Relaxed point defects in BeZn2S3 (Cmc21)

Each is one defect in a periodic cell, named by the atoms that it adds and removes. Nearby atoms may have rearranged, and its site needn't be the most stable one. Unless it was free, the lattice is the bulk crystal's, which may come from another functional.

P in place of one S atom (Be12PS35Zn24, charge +1), relaxed in r2SCAN+rVV10:
72
Lattice="-10.9966 0 0 -5.4983 9.5305 0 0 0 -12.0342" pbc="T T T"
P -11.36 0.729 -10.056
S -5.554 4.137 -9.909
S -10.804 7.222 -9.912
S -6.917 8.349 -9.86
S -7.254 1.093 -9.705
S -3.893 1.249 -9.731
S -9.442 4.041 -9.715
S -12.741 4.358 -9.712
S -14.629 7.458 -9.708
Zn -9.349 1.753 -8.959
Be -5.579 2.193 -9.024
Zn -1.867 2.155 -9.008
Be -10.998 5.294 -9.011
Zn -3.739 5.266 -8.974
Zn -12.615 8.396 -9.024
Zn -9.183 8.622 -9.006
Zn -7.462 4.687 -8.869
Be -5.131 8.507 -8.832
S -5.519 2.271 -6.898
S -10.976 5.43 -6.896
S -5.404 8.595 -6.809
S -9.291 2 -6.676
S -1.718 2.046 -6.697
S -7.24 5.218 -6.696
S -3.8 5.187 -6.683
S -12.656 8.383 -6.706
S -9.247 8.399 -6.724
Be -11.008 1.019 -5.997
Zn -7.272 1.052 -5.983
Zn -3.709 1.09 -6.012
Zn -9.229 4.227 -5.962
Be -5.517 4.182 -6.003
Zn -12.774 4.256 -5.998
Zn -14.605 7.378 -5.962
Be -10.96 7.357 -6.029
Zn -7.265 7.448 -6.023
S -11.029 0.919 -3.898
S -5.534 4.102 -3.875
S -10.972 7.265 -3.899
S -7.223 1.132 -3.679
S -3.816 1.143 -3.705
S -12.71 4.342 -3.693
S -9.282 4.3 -3.658
S -14.737 7.479 -3.679
S -7.197 7.486 -3.712
Be -5.465 8.509 -3.089
Zn -9.233 2.079 -3.003
Zn -1.832 2.125 -3.046
Be -5.522 2.173 -3.023
Be -10.99 5.346 -3.018
Zn -3.727 5.266 -2.991
Zn -12.751 8.448 -2.983
Zn -9.193 8.468 -3.018
Zn -7.311 5.293 -2.949
S -5.412 8.623 -0.987
S -5.534 2.298 -0.89
S -10.985 5.446 -0.883
S -9.295 2.014 -0.689
S -1.744 2.075 -0.743
S -3.81 5.219 -0.671
S -12.655 8.391 -0.662
S -9.259 8.431 -0.694
S -7.249 5.289 -0.594
Be -11.043 0.997 -0.151
Zn -7.217 7.542 -0.092
Zn -7.289 1.07 0.001
Zn -3.727 1.128 -0.016
Zn -9.231 4.219 -0.01
Be -5.537 4.216 -0.023
Zn -12.788 4.273 -0.002
Zn -14.657 7.437 -0.014
Be -10.937 7.362 -0.015

P in place of one S atom (Be12PS35Zn24, charge +3), loosely relaxed in r2SCAN+rVV10:
72
Lattice="-10.9966 0 0 -5.4983 9.5305 0 0 0 -12.0342" pbc="T T T"
Zn -14.656 7.431 -11.998
Zn -7.289 7.424 -11.998
S -5.47 4.119 -9.918
S -10.977 7.336 -9.932
S -12.698 4.451 -9.786
S -9.251 4.502 -9.769
S -7.084 1.143 -9.731
S -3.73 1.134 -9.741
Zn -8.969 2.307 -9.739
S -14.781 7.587 -9.689
S -7.14 7.594 -9.686
Be -5.402 2.207 -9.074
Zn -1.941 2.324 -9.111
Be -11.016 5.44 -9.07
S -10.796 1.149 -9.002
Zn -7.213 5.356 -9.031
Zn -3.715 5.359 -9.049
Zn -12.771 8.465 -9.031
Zn -9.173 8.458 -9.018
Be -5.453 8.469 -8.829
P -10.584 1.984 -7.007
S -5.317 2.249 -6.921
S -11.069 5.555 -6.949
S -5.609 8.274 -6.759
S -1.692 2.327 -6.73
S -7.323 4.985 -6.74
S -3.866 5.221 -6.739
S -12.775 8.425 -6.711
S -9.257 8.364 -6.708
Zn -9.404 4.206 -6.142
Zn -3.579 0.985 -5.962
Be -5.518 4.144 -6.004
Be -11.015 7.431 -6.033
Zn -6.798 0.914 -5.878
Zn -12.857 4.519 -5.944
Zn -7.444 7.141 -5.916
Zn -14.673 7.344 -5.904
Be -10.916 0.409 -5.72
S -5.499 4.066 -3.902
S -11.003 7.274 -3.924
S -11.02 0.825 -3.764
S -9.327 4.236 -3.803
S -7.193 1.131 -3.674
S -3.761 1.103 -3.688
S -12.724 4.344 -3.675
S -7.236 7.413 -3.649
S -14.769 7.468 -3.635
Be -10.991 5.346 -3.07
Zn -9.19 2.093 -3.017
Zn -1.841 2.148 -3.009
Be -5.461 2.171 -3.021
Zn -7.324 5.189 -3.016
Zn -3.746 5.263 -2.964
Zn -12.778 8.419 -2.974
Zn -9.211 8.413 -2.984
Be -5.514 8.397 -2.962
S -10.965 5.485 -0.954
S -5.422 2.285 -0.907
S -5.475 8.579 -0.851
S -1.682 2.081 -0.665
S -7.167 5.229 -0.703
S -3.779 5.233 -0.668
S -12.688 8.391 -0.677
S -9.258 8.388 -0.683
Be -10.967 1.044 -0.576
S -9.217 2.059 -0.617
Zn -12.744 4.335 -0.065
Zn -9.183 4.379 -0.068
Zn -7.138 1.043 -0.041
Zn -3.674 1.051 -0.024
Be -5.472 4.196 -0.011
Be -10.972 7.388 -0.029

P in place of one S atom (Be12PS35Zn24, charge +2, atomic moments summing to 0.7 μB), loosely relaxed in r2SCAN+rVV10:
72
Lattice="-10.9966 0 0 -5.4983 9.5305 0 0 0 -12.0342" pbc="T T T"
P -11.359 0.713 -10.081
S -5.548 4.138 -9.912
S -10.814 7.228 -9.914
S -6.92 8.359 -9.88
S -7.257 1.101 -9.71
S -3.882 1.241 -9.738
S -9.434 4.062 -9.724
S -12.726 4.352 -9.718
S -14.635 7.47 -9.715
Zn -9.337 1.81 -8.952
Be -5.573 2.206 -9.02
Zn -1.89 2.174 -8.974
Be -10.995 5.313 -9.001
Zn -3.74 5.266 -8.97
Zn -12.62 8.404 -9.018
Zn -9.201 8.614 -8.991
Zn -7.452 4.7 -8.865
Be -5.167 8.439 -8.797
S -5.512 2.269 -6.9
S -10.972 5.431 -6.895
S -5.406 8.581 -6.795
S -9.289 1.995 -6.676
S -1.715 2.041 -6.693
S -7.237 5.215 -6.691
S -3.79 5.184 -6.685
S -12.655 8.384 -6.709
S -9.247 8.397 -6.72
Be -10.995 1.01 -5.985
Zn -7.262 1.051 -5.981
Zn -3.711 1.082 -6.004
Zn -9.225 4.223 -5.96
Be -5.51 4.176 -5.999
Zn -12.761 4.259 -5.992
Zn -14.591 7.375 -5.955
Be -10.958 7.357 -6.022
Zn -7.274 7.441 -6.014
S -11.028 0.917 -3.895
S -5.535 4.102 -3.878
S -10.979 7.266 -3.899
S -7.225 1.135 -3.681
S -3.82 1.139 -3.701
S -12.709 4.339 -3.69
S -9.282 4.302 -3.662
S -14.737 7.475 -3.677
S -7.203 7.486 -3.709
Be -5.476 8.506 -3.09
Zn -9.235 2.083 -3.006
Zn -1.837 2.121 -3.047
Be -5.528 2.18 -3.019
Zn -7.311 5.294 -2.951
Zn -3.732 5.265 -2.994
Be -10.995 5.351 -3.013
Zn -12.759 8.454 -2.985
Zn -9.203 8.463 -3.017
S -5.407 8.619 -0.99
S -5.535 2.297 -0.89
S -10.984 5.449 -0.884
S -9.293 2.016 -0.689
S -1.751 2.077 -0.741
S -3.806 5.214 -0.674
S -12.657 8.392 -0.666
S -9.262 8.431 -0.695
S -7.244 5.283 -0.599
Be -11.036 0.997 -0.17
Zn -7.22 7.533 -0.13
Zn -7.288 1.068 -0.004
Zn -3.733 1.124 -0.029
Zn -9.225 4.224 -0.021
Be -5.531 4.21 -0.023
Zn -12.783 4.277 -0.011
Zn -14.65 7.431 -0.026
Be -10.936 7.366 -0.017

P in place of one S atom (Be24PS71Zn48, charge -1), relaxed in r2SCAN+rVV10:
144
Lattice="10.9966 6.3537 -6.0171 10.9966 -6.3537 6.0171 0 -12.7074 -6.0171" pbc="T T T"
S 10.996 -5.445 -9.942
S 9.285 -8.395 -9.712
S 12.708 -8.387 -9.709
Zn 7.294 -7.426 -9.016
Be 10.994 -7.351 -9.039
Zn 14.7 -7.4 -9.005
Zn 9.239 -4.262 -9.01
Be 11.014 -1.01 -9.034
Zn 12.778 -4.257 -8.934
S 5.5 -10.437 -6.918
S 16.512 -10.447 -6.908
S 10.969 -7.29 -6.906
S 11.005 -0.882 -6.906
S 9.278 -10.679 -6.703
S 12.71 -10.661 -6.702
S 7.197 -7.493 -6.699
S 14.816 -7.494 -6.697
S 9.251 -4.32 -6.695
P 12.673 -4.328 -6.687
Be 10.999 -11.69 -6.032
Zn 3.717 -11.619 -6.012
Zn 7.274 -11.628 -6.012
Zn 14.716 -11.617 -6.02
Zn 18.292 -11.626 -6.006
Be 5.49 -8.519 -6.032
Zn 9.2 -8.462 -6.014
Be 16.504 -8.523 -6.034
Zn 12.799 -8.417 -6.036
Zn 7.274 -5.272 -6.007
Be 10.985 -5.346 -6.024
Zn 14.634 -5.227 -6.037
Zn 12.785 -2.176 -6.029
Zn 9.242 -2.1 -6.024
Be 10.999 1.021 -6.036
S 11 -11.79 -3.897
S 5.487 -8.621 -3.899
S 16.502 -8.625 -3.897
S 10.972 -5.45 -3.873
S 5.499 -2.265 -3.898
S 16.494 -2.268 -3.899
S 10.995 0.918 -3.897
S 9.287 -14.744 -3.696
S 12.707 -14.747 -3.708
S 3.793 -11.562 -3.722
S 7.213 -11.572 -3.696
S 14.787 -11.567 -3.7
S 18.212 -11.568 -3.693
S 1.706 -8.393 -3.724
S 9.282 -8.398 -3.692
S 12.709 -8.386 -3.702
S 20.296 -8.397 -3.696
S 3.787 -5.222 -3.693
S 7.198 -5.219 -3.686
S 14.81 -5.225 -3.682
S 18.214 -5.225 -3.689
S 9.292 -2.038 -3.695
S 12.711 -2.015 -3.677
S 7.21 1.135 -3.697
S 14.788 1.146 -3.692
Zn 12.792 -4.253 -3.06
Zn 7.281 -13.785 -2.999
Zn 14.704 -13.783 -3.011
Be 10.999 -13.715 -3.03
Zn 9.208 -10.608 -3.001
Zn 12.788 -10.596 -3.011
Be 5.492 -10.548 -3.019
Be 16.5 -10.544 -3.022
Zn 3.684 -7.452 -2.99
Zn 7.273 -7.441 -3.007
Be 10.993 -7.362 -3.02
Zn 14.716 -7.425 -3.014
Zn 18.296 -7.447 -3.005
Zn 1.791 -4.261 -2.999
Zn 9.204 -4.256 -3.003
Zn 20.206 -4.258 -3.004
Be 5.492 -4.188 -3.019
Be 16.5 -4.194 -3.02
Zn 3.712 -1.074 -3.012
Zn 7.292 -1.083 -3.008
Zn 14.704 -1.076 -3.01
Zn 18.272 -1.082 -3.005
Be 11.005 -1.007 -3.019
Zn 9.211 2.099 -3.005
Zn 12.783 2.104 -3.004
Be 5.501 2.169 -3.032
Be 16.497 2.173 -3.026
S 11.001 -13.618 -0.898
S 5.521 -10.447 -0.888
S 16.483 -10.444 -0.887
S 11.002 -7.263 -0.885
S 5.502 -4.081 -0.886
S 16.514 -4.083 -0.883
S 11.001 -0.907 -0.881
S 9.291 -17.018 -0.696
S 12.708 -17.024 -0.706
S 7.22 -13.842 -0.682
S 14.781 -13.84 -0.696
S 9.299 -10.665 -0.684
S 12.707 -10.664 -0.691
S 3.795 -7.472 -0.681
S 7.217 -7.492 -0.687
S 14.789 -7.488 -0.687
S 18.211 -7.499 -0.686
S 1.716 -4.298 -0.682
S 9.285 -4.304 -0.678
S 12.712 -4.314 -0.708
S 20.283 -4.298 -0.684
S 3.795 -1.128 -0.697
S 7.204 -1.134 -0.689
S 14.796 -1.13 -0.684
S 18.211 -1.131 -0.685
Be 10.997 -18.051 -0.02
Zn 9.218 -14.805 0.005
Zn 12.785 -14.811 0.003
Be 11.002 -11.697 -0.015
Zn 7.289 -11.617 0.005
Zn 14.7 -11.628 0.01
Be 5.494 -8.523 -0.027
Be 16.497 -8.52 -0.017
Zn 9.218 -8.448 0.004
Zn 12.788 -8.447 0.001
Zn 3.715 -5.281 0.002
Zn 7.287 -5.281 -0.002
Be 11.004 -5.334 -0.024
Zn 14.715 -5.265 -0.018
Zn 18.295 -5.289 0.002
Be 5.497 -2.161 -0.012
Be 16.503 -2.161 -0.012
Zn 1.801 -2.082 0.011
Zn 9.207 -2.084 0.005
Zn 12.796 -2.105 -0.017
Zn 20.212 -2.086 0.009
S 10.998 -11.789 2.118
S 10.995 -5.443 2.112
S 5.493 -2.257 2.122
S 16.5 -2.258 2.121
S 9.285 -8.392 2.324
S 12.708 -8.396 2.319
S 7.208 -5.218 2.318
S 14.787 -5.214 2.308
Be 10.998 -7.366 2.99
Zn 9.209 -4.255 3.006
Zn 12.783 -4.257 3
S 11.004 -7.266 5.121

P in place of one S atom (Be24PS71Zn48, atomic moments summing to 0.6 μB), relaxed in r2SCAN+rVV10:
144
Lattice="10.9966 6.3537 -6.0171 10.9966 -6.3537 6.0171 0 -12.7074 -6.0171" pbc="T T T"
S 10.988 -5.457 -9.946
S 9.284 -8.409 -9.722
S 12.706 -8.399 -9.71
Be 10.989 -7.368 -9.054
Zn 7.293 -7.433 -9.026
Zn 14.695 -7.411 -9.026
Zn 9.229 -4.265 -9.022
Zn 12.764 -4.258 -9.003
Be 11.013 -1.022 -9.044
S 5.5 -10.437 -6.914
S 16.488 -10.419 -6.906
S 10.97 -7.314 -6.911
S 11.049 -0.945 -6.902
S 9.281 -10.688 -6.705
S 12.712 -10.675 -6.706
S 7.206 -7.488 -6.706
S 14.761 -7.444 -6.699
S 9.305 -4.323 -6.703
P 12.648 -4.327 -6.729
Be 10.999 -11.702 -6.033
Zn 3.713 -11.618 -6.023
Zn 7.273 -11.631 -6.012
Zn 14.719 -11.624 -6.012
Zn 18.279 -11.62 -6.014
Be 5.496 -8.516 -6.038
Zn 9.187 -8.477 -6.014
Zn 12.776 -8.461 -6.017
Be 16.487 -8.493 -6.03
Be 10.989 -5.422 -6.001
Zn 7.299 -5.27 -6.015
Zn 14.741 -5.224 -5.958
Zn 9.238 -2.102 -6.014
Zn 12.889 -2.127 -5.999
Be 11.021 0.992 -6.034
S 10.996 -11.798 -3.899
S 5.497 -8.62 -3.904
S 16.491 -8.617 -3.899
S 10.975 -5.466 -3.871
S 5.503 -2.266 -3.9
S 16.5 -2.266 -3.9
S 10.998 0.903 -3.9
S 12.705 -14.75 -3.7
S 9.284 -14.749 -3.696
S 3.783 -11.562 -3.713
S 7.203 -11.573 -3.693
S 14.787 -11.572 -3.695
S 18.209 -11.567 -3.696
S 1.715 -8.394 -3.728
S 9.284 -8.406 -3.694
S 12.7 -8.402 -3.697
S 20.29 -8.399 -3.696
S 3.792 -5.22 -3.697
S 7.203 -5.223 -3.697
S 14.789 -5.222 -3.66
S 18.202 -5.223 -3.695
S 9.291 -2.048 -3.694
S 12.721 -2.038 -3.679
S 7.207 1.13 -3.699
S 14.787 1.137 -3.697
Zn 7.284 -13.789 -3.006
Zn 14.705 -13.79 -3.012
Be 10.995 -13.721 -3.028
Zn 9.208 -10.617 -3.004
Zn 12.782 -10.616 -3.002
Be 5.49 -10.541 -3.033
Be 16.497 -10.543 -3.025
Zn 14.697 -7.452 -2.999
Zn 3.703 -7.442 -3.013
Zn 7.284 -7.441 -3.01
Be 10.99 -7.379 -3.01
Zn 18.289 -7.445 -3.008
Zn 1.794 -4.261 -3.005
Zn 9.196 -4.263 -2.999
Zn 12.764 -4.262 -3.015
Zn 20.205 -4.263 -3.008
Be 5.498 -4.188 -3.026
Be 16.503 -4.183 -3.013
Zn 3.717 -1.078 -3.008
Zn 7.289 -1.083 -3.003
Zn 14.719 -1.076 -2.999
Zn 18.282 -1.078 -3.003
Be 11 -1.018 -3.023
Zn 9.208 2.087 -3.006
Zn 12.781 2.091 -3.009
Be 5.5 2.165 -3.03
Be 16.49 2.172 -3.025
S 10.99 -13.621 -0.895
S 5.508 -10.427 -0.894
S 16.502 -10.444 -0.891
S 11.011 -7.27 -0.881
S 5.515 -4.079 -0.892
S 16.512 -4.091 -0.882
S 11.006 -0.917 -0.889
S 9.282 -17.022 -0.698
S 12.702 -17.026 -0.7
S 7.205 -13.832 -0.686
S 14.784 -13.844 -0.696
S 9.298 -10.664 -0.686
S 12.711 -10.672 -0.684
S 3.834 -7.455 -0.695
S 7.233 -7.49 -0.69
S 14.794 -7.495 -0.684
S 18.224 -7.506 -0.689
S 1.72 -4.309 -0.685
S 9.292 -4.311 -0.681
S 12.713 -4.314 -0.69
S 20.298 -4.337 -0.691
S 3.797 -1.132 -0.691
S 7.211 -1.136 -0.684
S 14.801 -1.133 -0.683
S 18.21 -1.134 -0.687
Be 10.99 -18.058 -0.03
Zn 9.207 -14.81 0.002
Zn 12.781 -14.809 -0.014
Be 11.002 -11.703 -0.012
Zn 7.302 -11.617 0.006
Zn 14.714 -11.63 0.004
Be 5.522 -8.503 -0.017
Zn 12.795 -8.46 0.01
Be 16.507 -8.524 -0.016
Zn 9.229 -8.448 0.007
Zn 3.728 -5.252 0
Zn 7.294 -5.28 0.004
Be 11.003 -5.343 -0.017
Zn 14.715 -5.275 -0.005
Zn 18.296 -5.295 0.004
Be 5.503 -2.161 -0.013
Be 16.505 -2.167 -0.011
Zn 1.8 -2.089 0.005
Zn 9.213 -2.092 0.005
Zn 12.8 -2.098 -0.002
Zn 20.212 -2.108 -0.005
S 11 -11.8 2.124
S 10.995 -5.448 2.115
S 5.489 -2.258 2.123
S 16.499 -2.264 2.12
S 9.285 -8.4 2.325
S 12.711 -8.398 2.324
S 7.202 -5.215 2.322
S 14.787 -5.218 2.315
Be 10.998 -7.371 2.99
Zn 9.209 -4.259 3.003
Zn 12.781 -4.262 3.003
S 11 -7.275 5.119
